Relaxed surfaces of Co8Pd (I4/mmm)

Miller indices refer to the conventional cell with roughly a = 7.6 Å, c = 3.6 Å. A slab's termination, or an adsorbate's site, needn't be the most stable one. Unless it was free, the lattice is the bulk crystal's, which may come from another functional.

A (301) slab (40 Co and 5 Pd atoms, net moment 76.8 μB), relaxed in r2SCAN:
45
Lattice="7.5593 0 0 3.7405 6.569 0 0 0 22.5959" pbc="T T F"
Pd 4.996 2.904 7.053
Co 3.763 0.657 7.247
Co 2.433 2.945 7.247
Co 1.216 0.707 7.281
Co 6.301 0.699 7.27
Co 7.549 2.926 7.273
Co 3.725 5.13 7.27
Co 6.279 5.112 7.273
Co 8.772 5.099 7.27
Co 5.058 1.439 9.211
Co 7.48 1.494 9.191
Co 6.259 3.638 9.223
Co 3.753 3.683 9.211
Co 8.754 3.673 9.23
Co 5 5.761 9.191
Co 7.524 5.79 9.23
Co 10.001 5.814 9.204
Pd 2.494 1.45 9.296
Co 4.987 0.042 11.223
Co 2.504 4.313 11.223
Co 7.497 4.358 11.239
Pd 0 0 11.298
Co 6.266 2.225 11.298
Co 5.034 4.344 11.298
Co 3.803 2.211 11.357
Co 8.796 2.256 11.373
Co 6.313 6.527 11.373
Pd 8.806 5.119 13.3
Co 1.299 0.755 13.392
Co 3.776 0.779 13.366
Co 6.3 0.808 13.405
Co 2.546 2.896 13.366
Co 5.041 2.931 13.373
Co 7.547 2.886 13.385
Co 3.82 5.075 13.405
Co 6.242 5.13 13.385
Co 7.575 1.439 15.326
Co 2.528 1.47 15.326
Co 5.021 1.457 15.323
Co 3.751 3.643 15.323
Co 8.867 3.624 15.349
Co 4.999 5.87 15.326
Co 7.536 5.912 15.349
Co 10.084 5.862 15.315
Pd 6.304 3.665 15.543

A (301) slab with O added as an adsorbate (40 Co, 1 O and 5 Pd atoms, net moment 76.4 μB), relaxed in r2SCAN with the first 27 atoms held:
46
Lattice="7.5593 0 0 3.7405 6.569 0 0 0 22.5959" pbc="T T F"
Pd 4.996 2.904 5.803
Co 1.216 0.707 6.031
Co 3.763 0.657 5.997
Co 6.301 0.699 6.02
Co 2.433 2.945 5.997
Co 7.549 2.926 6.023
Co 3.725 5.13 6.02
Co 6.279 5.112 6.023
Co 8.772 5.099 6.02
Co 7.48 1.494 7.941
Co 5 5.761 7.941
Pd 2.494 1.45 8.046
Co 5.058 1.439 7.961
Co 6.259 3.638 7.973
Co 3.753 3.683 7.961
Co 8.754 3.673 7.98
Co 7.524 5.79 7.98
Co 10.001 5.814 7.954
Pd 0 0 10.048
Co 4.987 0.042 9.973
Co 6.266 2.225 10.048
Co 2.504 4.313 9.973
Co 5.034 4.344 10.048
Co 7.497 4.358 9.989
Co 3.803 2.211 10.107
Co 8.796 2.256 10.123
Co 6.313 6.527 10.123
Co 1.288 0.748 12.124
Co 3.758 0.772 12.099
Co 2.531 2.883 12.099
Co 5.053 2.937 12.089
Co 7.562 2.882 12.142
Co 6.247 5.145 12.142
Pd 8.806 5.119 12.073
Co 6.303 0.795 12.168
Co 3.81 5.083 12.168
Co 2.48 1.441 14.049
Co 4.982 1.49 14.021
Co 3.76 3.591 14.021
Co 7.563 1.429 14.064
Co 4.984 5.864 14.064
Co 8.89 3.548 14.181
Co 10.109 5.876 14.172
Co 7.483 5.969 14.181
Pd 6.276 3.648 14.281
O 8.756 5.089 15.219

A (301) slab with O added as an adsorbate (40 Co, 1 O and 5 Pd atoms, net moment 76.3 μB), relaxed in r2SCAN with the first 27 atoms held:
46
Lattice="7.5593 0 0 3.7405 6.569 0 0 0 22.5959" pbc="T T F"
Pd 4.996 2.904 5.803
Co 1.216 0.707 6.031
Co 3.763 0.657 5.997
Co 6.301 0.699 6.02
Co 2.433 2.945 5.997
Co 7.549 2.926 6.023
Co 3.725 5.13 6.02
Co 6.279 5.112 6.023
Co 8.772 5.099 6.02
Co 7.48 1.494 7.941
Co 5 5.761 7.941
Pd 2.494 1.45 8.046
Co 5.058 1.439 7.961
Co 6.259 3.638 7.973
Co 3.753 3.683 7.961
Co 8.754 3.673 7.98
Co 7.524 5.79 7.98
Co 10.001 5.814 7.954
Pd 0 0 10.048
Co 4.987 0.042 9.973
Co 6.266 2.225 10.048
Co 2.504 4.313 9.973
Co 5.034 4.344 10.048
Co 7.497 4.358 9.989
Co 3.803 2.211 10.107
Co 8.796 2.256 10.123
Co 6.313 6.527 10.123
Co 3.746 0.781 12.14
Co 6.278 0.803 12.107
Co 2.531 2.885 12.113
Co 5.034 2.939 12.097
Co 7.532 2.892 12.106
Co 6.223 5.146 12.148
Pd 8.786 5.122 12.052
Co 1.291 0.755 12.166
Co 3.817 5.086 12.166
Co 5.059 1.461 14.013
Co 7.538 1.451 14.031
Co 3.748 3.623 14.04
Co 8.86 3.598 14.082
Co 10.085 5.865 14.054
Co 2.513 1.503 14.203
Co 4.919 5.863 14.196
Co 7.641 5.906 14.2
Pd 6.301 3.653 14.269
O 6.285 6.526 15.279

A (301) slab with O added as an adsorbate (40 Co, 1 O and 5 Pd atoms, net moment 76.2 μB), relaxed in r2SCAN with the first 27 atoms held:
46
Lattice="7.5593 0 0 3.7405 6.569 0 0 0 22.5959" pbc="T T F"
Pd 4.996 2.904 5.803
Co 1.216 0.707 6.031
Co 3.763 0.657 5.997
Co 6.301 0.699 6.02
Co 2.433 2.945 5.997
Co 7.549 2.926 6.023
Co 3.725 5.13 6.02
Co 6.279 5.112 6.023
Co 8.772 5.099 6.02
Co 7.48 1.494 7.941
Co 5 5.761 7.941
Pd 2.494 1.45 8.046
Co 5.058 1.439 7.961
Co 6.259 3.638 7.973
Co 3.753 3.683 7.961
Co 8.754 3.673 7.98
Co 7.524 5.79 7.98
Co 10.001 5.814 7.954
Pd 0 0 10.048
Co 4.987 0.042 9.973
Co 6.266 2.225 10.048
Co 2.504 4.313 9.973
Co 5.034 4.344 10.048
Co 7.497 4.358 9.989
Co 3.803 2.211 10.107
Co 8.796 2.256 10.123
Co 6.313 6.527 10.123
Pd 8.803 5.125 12.046
Co 3.775 0.782 12.128
Co 2.536 2.889 12.118
Co 5.049 2.909 12.129
Co 7.541 2.89 12.116
Co 3.825 5.063 12.137
Co 6.249 5.137 12.143
Co 1.305 0.759 12.152
Co 6.294 0.805 12.153
Co 7.575 1.454 14.05
Co 3.753 3.68 14.038
Co 10.125 5.856 14.043
Co 2.495 1.496 14.146
Co 8.849 3.605 14.068
Co 4.973 5.862 14.058
Co 5.074 1.458 14.156
Co 7.612 5.821 14.201
Pd 6.302 3.662 14.274
O 3.768 0.753 15.281

A (110) slab (16 Co and 2 Pd atoms, net moment 31.2 μB), relaxed in r2SCAN with the first 6 atoms held:
18
Lattice="3.545 0 0 1.7725 5.3729 0 0 0 23.2084" pbc="T T F"
Pd 0 0 10.696
Co 1.773 1.854 10.696
Co 3.545 3.519 10.696
Co 1.773 0 12.549
Co 3.545 1.817 12.513
Co 1.773 3.556 12.513
Co 0 0 7.192
Co 1.773 1.792 7.19
Co 3.545 3.581 7.19
Co 1.773 0 8.845
Co 3.545 1.812 8.872
Co 1.773 3.561 8.872
Co 0 0 14.264
Co 1.773 1.782 14.258
Co 3.545 3.591 14.258
Co 3.545 1.858 15.922
Co 1.773 3.514 15.922
Pd 1.773 0 16.167

A (411) slab (56 Co and 7 Pd atoms, net moment 107.3 μB), relaxed in r2SCAN with the first 21 atoms held:
63
Lattice="7.5593 0 0 1.3251 8.2793 0 0 0 25.2016" pbc="T T F"
Co 1.325 5.996 10.899
Co 3.864 5.986 10.939
Co 6.346 5.958 10.915
Pd 2.572 3.834 11.492
Co 7.567 3.8 11.464
Co 5.137 3.868 11.521
Co 1.28 1.682 12.045
Co 3.819 1.672 12.085
Co 6.357 1.71 12.069
Co 6.391 7.913 12.534
Co 1.37 7.903 12.574
Co 3.852 7.875 12.55
Co 5.073 5.717 13.099
Pd 7.638 5.751 13.127
Co 2.643 5.785 13.156
Co 1.325 3.589 13.72
Co 3.864 3.627 13.705
Co 6.346 3.599 13.681
Co 5.11 1.541 14.209
Co 7.593 1.513 14.185
Co 2.572 1.55 14.17
Co 7.595 4.15 7.291
Co 2.549 4.156 7.302
Co 5.067 4.212 7.289
Co 6.326 2.16 7.743
Co 1.309 2.135 7.78
Co 3.787 2.131 7.771
Pd 1.328 8.236 8.136
Co 6.323 8.215 8.299
Co 3.882 8.266 8.35
Co 2.608 6.107 8.768
Co 7.605 6.099 8.757
Co 5.112 6.152 8.78
Co 1.279 4.044 9.304
Co 3.837 4.09 9.284
Co 6.35 4.067 9.313
Co 2.497 1.856 9.833
Pd 5.064 1.91 9.895
Co 7.63 1.908 9.851
Co 5.094 8.035 10.421
Co 7.655 8.034 10.415
Co 2.602 8.071 10.411
Pd 5.137 7.677 14.736
Co 2.579 7.656 14.769
Co 7.714 7.72 14.779
Co 3.863 5.52 15.303
Co 6.379 5.507 15.337
Co 1.373 5.55 15.332
Co 5.123 3.427 15.83
Co 2.619 3.452 15.812
Co 7.626 3.462 15.824
Co 6.321 1.289 16.334
Co 3.909 1.364 16.417
Pd 1.327 1.322 16.562
Co 1.336 7.446 16.848
Co 6.435 7.463 16.844
Co 3.886 7.417 16.913
Co 5.147 5.333 17.364
Co 2.634 5.415 17.361
Co 7.605 5.386 17.366
Co 3.827 3.343 17.828
Co 1.406 3.52 17.869
Pd 6.408 3.174 18.066

A (211) slab (40 Co and 5 Pd atoms, net moment 76.8 μB), relaxed in r2SCAN:
45
Lattice="5.6577 0 0 -1.6659 7.3735 0 0 0 25.7519" pbc="T T F"
Co 1.751 1.705 7.355
Co 1.148 4.131 7.36
Co 0.66 6.546 7.378
Pd 3.941 7.343 7.82
Co -0.497 2.509 7.996
Co 4.558 4.862 8.053
Co 3.393 0.758 8.799
Co 2.857 3.248 8.793
Co 2.315 5.632 8.825
Co 1.165 1.514 9.588
Co 0.608 4.005 9.605
Co 0.026 6.447 9.6
Co 4 4.821 10.386
Co 3.451 7.179 10.426
Pd 4.54 2.312 10.468
Co 2.811 0.592 11.246
Co 2.218 3.05 11.227
Co 1.713 5.553 11.206
Co -0.496 6.328 12.04
Co 0.618 1.37 12.093
Co 0.106 3.86 12.09
Co 2.887 7.121 12.798
Pd 3.436 4.611 12.876
Co 3.986 2.101 12.954
Co 2.263 0.479 13.659
Co 1.711 2.894 13.712
Co 1.109 5.362 13.662
Co 0.07 1.257 14.506
Co -0.498 3.669 14.546
Co -1.003 6.173 14.525
Co 3.422 2.043 15.326
Pd 2.332 6.911 15.284
Co 2.873 4.402 15.366
Co 0.607 5.217 16.147
Co 1.716 0.335 16.164
Co 1.189 2.776 16.152
Co 4.558 3.59 16.927
Co 5.146 1.091 16.953
Co 4.016 5.975 16.959
Co 2.314 4.36 17.699
Co 1.713 6.713 17.756
Pd 2.931 1.879 17.932
Co 1.13 0.144 18.397
Co 0.555 2.677 18.374
Co 0.067 5.091 18.392

A (101) slab (32 Co and 4 Pd atoms, net moment 62.1 μB), relaxed in r2SCAN:
36
Lattice="5.6577 0 0 0.5553 5.6304 0 0 0 26.091" pbc="T T F"
Co 2.385 0.377 7.341
Co 0.609 2.337 7.341
Co 4.412 3.999 7.346
Pd 6.202 5.62 8.036
Co 3.945 1.913 8.268
Co 2.291 3.738 8.268
Co 1.73 1.567 9.333
Co 5.676 3.388 9.322
Co 3.929 5.316 9.322
Co 5.114 1.236 10.345
Co 1.732 4.968 10.345
Co 3.378 3.061 10.369
Co 2.815 0.893 11.45
Co 1.164 2.714 11.45
Pd 5.101 4.623 11.484
Co 0.617 0.559 12.525
Co 4.552 2.327 12.47
Co 2.763 4.302 12.47
Co 3.987 0.284 13.621
Co 2.264 2.052 13.566
Co 0.674 3.94 13.621
Co 5.724 1.718 14.641
Pd 3.993 3.619 14.607
Co 2.272 5.528 14.641
Co 3.425 1.375 15.746
Co 1.704 3.273 15.746
Co 5.716 5.18 15.722
Co 1.152 1.044 16.758
Co 5.165 2.926 16.769
Co 3.419 4.853 16.769
Co 4.594 0.698 17.823
Co 1.145 4.503 17.823
Pd 2.892 2.621 18.055
Co 2.272 0.274 18.75
Co 0.496 2.234 18.75
Co 4.682 4.243 18.745

A (411) slab (56 Co and 7 Pd atoms, net moment 107.7 μB), relaxed in r2SCAN:
63
Lattice="7.5593 0 0 1.3251 8.2793 0 0 0 25.2768" pbc="T T F"
Co 2.57 4.644 7.345
Co 5.01 4.55 7.332
Co 7.568 4.702 7.287
Pd 1.284 2.464 7.642
Co 3.841 2.476 7.868
Co 6.291 2.513 7.868
Co 2.508 0.351 8.403
Co 5.043 0.406 8.369
Co 7.526 0.39 8.374
Co 5.101 6.622 8.686
Co 2.504 6.562 8.764
Co 7.609 6.601 8.813
Co 3.723 4.365 9.372
Co 1.298 4.453 9.36
Pd 6.292 4.476 9.444
Co 2.523 2.303 9.919
Co 5.027 2.285 9.949
Co 7.588 2.281 9.931
Co 1.246 0.243 10.406
Co 3.801 0.235 10.445
Co 6.273 0.221 10.426
Co 1.255 6.327 10.956
Pd 3.833 6.35 10.964
Co 6.394 6.44 11.047
Co 2.518 4.205 11.545
Co 5.068 4.201 11.631
Co 7.607 4.243 11.602
Co 1.292 2.148 12.09
Co 3.768 2.117 12.067
Co 6.315 2.17 12.066
Pd 0 0 12.638
Co 6.317 8.263 12.616
Co 2.568 0.016 12.661
Co 2.569 6.109 13.211
Co 7.592 6.131 13.187
Co 5.117 6.162 13.209
Co 3.817 4.078 13.646
Co 1.278 4.036 13.675
Co 6.366 4.075 13.732
Co 2.491 1.839 14.23
Pd 5.052 1.929 14.313
Co 7.63 1.952 14.321
Co 5.084 8.044 14.832
Co 7.639 8.037 14.871
Co 2.611 8.059 14.85
Co 1.297 5.998 15.346
Co 3.857 5.994 15.328
Co 6.362 5.976 15.358
Pd 2.592 3.803 15.833
Co 7.587 3.826 15.917
Co 5.162 3.914 15.905
Co 1.275 1.678 16.464
Co 6.381 1.717 16.513
Co 3.783 1.657 16.591
Co 1.359 7.889 16.903
Co 3.841 7.873 16.907
Co 6.377 7.928 16.874
Co 2.594 5.767 17.409
Co 5.044 5.803 17.408
Pd 7.601 5.815 17.635
Co 6.314 3.636 17.932
Co 3.874 3.729 17.945
Co 1.316 3.577 17.989

A (100) slab (24 Co and 3 Pd atoms, net moment 46.4 μB), relaxed in r2SCAN with the first 9 atoms held:
27
Lattice="3.545 0 0 0 7.5984 0 0 0 24.4485" pbc="T T F"
Co 1.773 3.799 10.939
Co 1.773 1.311 11.021
Co 1.773 6.287 11.021
Co 0 2.488 12.198
Co 0 5.11 12.198
Co 0 0 12.28
Co 1.773 1.229 13.509
Pd 1.773 3.799 13.509
Co 1.773 6.369 13.509
Co 0 0 7.264
Co 0 2.545 7.401
Co 0 5.053 7.401
Co 1.773 1.305 8.331
Co 1.773 6.293 8.331
Co 1.773 3.799 8.465
Pd 0 0 9.726
Co 0 2.569 9.727
Co 0 5.029 9.727
Co 0 0 14.759
Co 0 2.452 14.782
Co 0 5.147 14.782
Co 1.773 1.269 16.024
Co 1.773 6.329 16.024
Co 1.773 3.799 16.069
Co 0 2.588 17.086
Co 0 5.011 17.086
Pd 0 0 17.371

A (111) slab (56 Co and 7 Pd atoms, net moment 109.2 μB), relaxed in r2SCAN:
63
Lattice="8.3846 0 0 -1.4988 8.2496 0 0 0 24.1142" pbc="T T F"
Co -0.031 4.693 7.333
Co 2.263 7.441 7.333
Co 6.26 1.774 7.401
Pd 4.254 3.448 7.562
Co 2.057 0.826 7.768
Co 6.441 6.078 7.768
Co 0.119 2.437 8.142
Co 2.273 5.101 8.117
Co 4.509 7.697 8.142
Co 4.249 1.132 8.634
Co 6.531 3.867 8.634
Co 0.393 6.671 8.555
Pd 8.342 0.035 8.886
Co 2.335 2.738 9.114
Co 4.609 5.462 9.114
Co 6.453 1.612 9.623
Co 0.39 4.359 9.606
Co 2.667 7.087 9.606
Co 2.313 0.437 10.09
Co 4.624 3.139 10.131
Co 6.87 5.896 10.09
Co 0.446 2.054 10.537
Co 4.944 7.443 10.537
Pd 2.68 4.761 10.643
Co 0.722 6.396 11.006
Co 4.55 0.829 11.058
Co 6.883 3.625 11.058
Co -1.078 7.898 11.532
Co 2.702 2.38 11.584
Co 5.027 5.166 11.584
Pd 6.886 1.251 12.057
Co 0.727 3.918 12.057
Co 3.161 6.833 12.057
Co 2.685 0.122 12.531
Co 7.246 5.586 12.531
Co 4.966 2.854 12.582
Co 0.837 1.673 13.056
Co 3.166 4.356 13.108
Co 5.39 7.127 13.056
Pd 1.208 5.99 13.471
Co 4.941 0.448 13.577
Co 7.329 3.309 13.577
Co 3.074 2.066 14.024
Co 5.403 4.856 14.024
Co -0.735 7.612 13.983
Co 7.318 0.89 14.491
Co 1.221 3.665 14.509
Co 3.498 6.393 14.509
Co -0.721 5.289 15
Co 1.553 8.014 15
Pd 5.429 2.467 15.228
Co 1.138 1.37 15.48
Co 5.741 6.885 15.48
Co 3.496 4.081 15.559
Co 5.268 0.065 15.972
Co 7.764 3.055 15.972
Co 1.615 5.651 15.997
Co 3.33 1.676 16.346
Co 5.832 4.674 16.346
Pd -0.366 7.304 16.552
Co 7.512 0.728 16.713
Co 1.625 3.311 16.781
Co 3.919 6.059 16.781

A (321) slab (48 Co and 6 Pd atoms, net moment 93 μB), relaxed in r2SCAN with the first 21 atoms held:
54
Lattice="5.6577 0 0 -2.7766 9.9851 0 0 0 25.0852" pbc="T T F"
Co 3.342 0.929 10.699
Co 0.615 4.295 10.692
Co 3.436 7.569 10.763
Co 1.205 1.908 11.324
Co 3.992 5.254 11.261
Co 1.155 8.527 11.331
Pd 4.547 2.838 11.918
Co 1.711 6.173 11.891
Co -1.051 9.487 11.944
Co 2.231 3.767 12.511
Co -0.495 7.133 12.504
Co 5.102 0.421 12.574
Co 2.821 1.38 13.143
Co 0.095 4.746 13.136
Co 2.881 8.092 13.072
Pd 3.436 5.675 13.729
Co 0.6 9.011 13.702
Co 0.615 2.34 13.756
Co 1.12 6.604 14.322
Co -1.606 9.971 14.315
Co 3.992 3.259 14.386
Co -0.003 1.964 7.315
Co -2.328 9.623 7.736
Co 3.354 2.809 7.855
Co 0.636 6.074 7.954
Pd -1.688 7.173 8.211
Co 3.959 0.522 8.361
Co 1.188 3.789 8.379
Co 1.721 1.413 8.88
Co -1.138 4.698 8.903
Co 1.658 8.07 8.933
Co -0.55 2.442 9.464
Co 2.335 5.69 9.518
Co -0.474 9.041 9.465
Co 2.814 3.338 10.101
Co 0.02 6.676 10.138
Pd -2.772 9.979 10.15
Co 4.537 0.945 14.905
Co 1.711 4.201 14.939
Co -1.029 7.619 14.92
Co 2.306 1.838 15.5
Co -0.492 5.159 15.531
Pd 2.306 8.537 15.642
Co 0.007 9.459 16.133
Co 0.003 2.856 16.161
Co 2.887 6.089 16.221
Co 0.581 7.018 16.646
Co 0.685 0.525 16.66
Co 3.452 3.755 16.69
Co 1.193 4.727 17.202
Co -1.51 7.901 17.22
Pd 4.017 1.314 17.416
Co 1.721 2.455 17.711
Co -1.006 5.586 17.736

A (001) slab (48 Co and 6 Pd atoms, net moment 94 μB), relaxed in r2SCAN:
54
Lattice="7.5984 0 0 0 7.5984 0 0 0 23.1425" pbc="T T F"
Pd 0 0 7.044
Co 2.576 0 7.235
Co 5.022 0 7.235
Co 2.497 2.497 7.193
Co 5.102 2.497 7.193
Co 0 2.576 7.235
Co 0 5.022 7.235
Co 2.497 5.102 7.193
Co 5.102 5.102 7.193
Co 3.799 1.237 8.92
Co 1.287 1.287 8.887
Co 6.311 1.287 8.887
Co 1.237 3.799 8.92
Pd 3.799 3.799 8.919
Co 6.362 3.799 8.92
Co 1.287 6.311 8.887
Co 6.311 6.311 8.887
Co 3.799 6.362 8.92
Pd 0 0 10.697
Co 2.569 0 10.686
Co 5.029 0 10.686
Co 2.481 2.481 10.684
Co 5.117 2.481 10.684
Co 0 2.569 10.686
Co 0 5.029 10.686
Co 2.481 5.117 10.684
Co 5.117 5.117 10.684
Pd 3.799 3.799 12.445
Co 3.799 1.23 12.457
Co 1.318 1.318 12.459
Co 6.28 1.318 12.459
Co 1.23 3.799 12.457
Co 6.369 3.799 12.457
Co 1.318 6.28 12.459
Co 6.28 6.28 12.459
Co 3.799 6.369 12.457
Pd 0 0 14.224
Co 2.563 0 14.222
Co 5.036 0 14.222
Co 0 2.563 14.222
Co 0 5.036 14.222
Co 2.512 2.512 14.255
Co 5.086 2.512 14.255
Co 2.512 5.086 14.255
Co 5.086 5.086 14.255
Co 3.799 1.223 15.908
Co 1.303 1.303 15.949
Co 6.296 1.303 15.949
Co 1.223 3.799 15.908
Co 6.376 3.799 15.908
Co 1.303 6.296 15.949
Co 6.296 6.296 15.949
Co 3.799 6.376 15.908
Pd 3.799 3.799 16.099
